Relaxed crystal structures

DyNiSb (F-43m), relaxed in r2SCAN:
{"group": "F-43m", "cell": {"a": 6.308}, "sites": [["Dy", "4a", 0, 0, 0], ["Ni", "4c", 0.25, 0.25, 0.25], ["Sb", "4b", 0.5, 0.5, 0.5]]}

LiCdSb (F-43m), relaxed in PBEsol:
{"group": "F-43m", "cell": {"a": 6.619}, "sites": [["Li", "4b", 0.5, 0.5, 0.5], ["Cd", "4a", 0, 0, 0], ["Sb", "4c", 0.25, 0.25, 0.25]]}

PrPtSb (F-43m), relaxed in r2SCAN:
{"group": "F-43m", "cell": {"a": 6.773}, "sites": [["Pr", "4a", 0, 0, 0], ["Pt", "4c", 0.25, 0.25, 0.25], ["Sb", "4b", 0.5, 0.5, 0.5]]}

PrPdSb (F-43m), relaxed in r2SCAN:
{"group": "F-43m", "cell": {"a": 6.76}, "sites": [["Pr", "4a", 0, 0, 0], ["Pd", "4c", 0.25, 0.25, 0.25], ["Sb", "4b", 0.5, 0.5, 0.5]]}

PrPdSb (P-6m2), relaxed in r2SCAN:
{"group": "P-6m2", "cell": {"a": 4.555, "c": 4.185}, "sites": [["Pr", "1a", 0, 0, 0], ["Pd", "1d", "1/3", "2/3", 0.5], ["Sb", "1f", "2/3", "1/3", 0.5]]}
